Relaxed crystal structures

Cs2LiTlCl6 (Fm-3m), relaxed in r2SCAN+rVV10:
{"group": "Fm-3m", "cell": {"a": 10.329}, "sites": [["Cs", "8c", 0.25, 0.25, 0.25], ["Li", "4a", 0, 0, 0], ["Tl", "4b", 0.5, 0.5, 0.5], ["Cl", "24e", 0.2488, 0, 0]]}

Cs2CuInCl6 (P-6m2), relaxed in r2SCAN+rVV10:
{"group": "P-6m2", "cell": {"a": 7.243, "c": 12.016}, "sites": [["Cs", "2g", 0, 0, 0.2769], ["Cs", "1e", "2/3", "1/3", 0], ["Cs", "1d", "1/3", "2/3", 0.5], ["In", "2h", "1/3", "2/3", 0.1465], ["Cu", "2i", "2/3", "1/3", 0.3909], ["Cl", "3j", 0.1753, 0.8247, 0], ["Cl", "3k", 0.8282, 0.1718, 0.5], ["Cl", "6n", 0.5041, 0.4959, 0.2501]]}
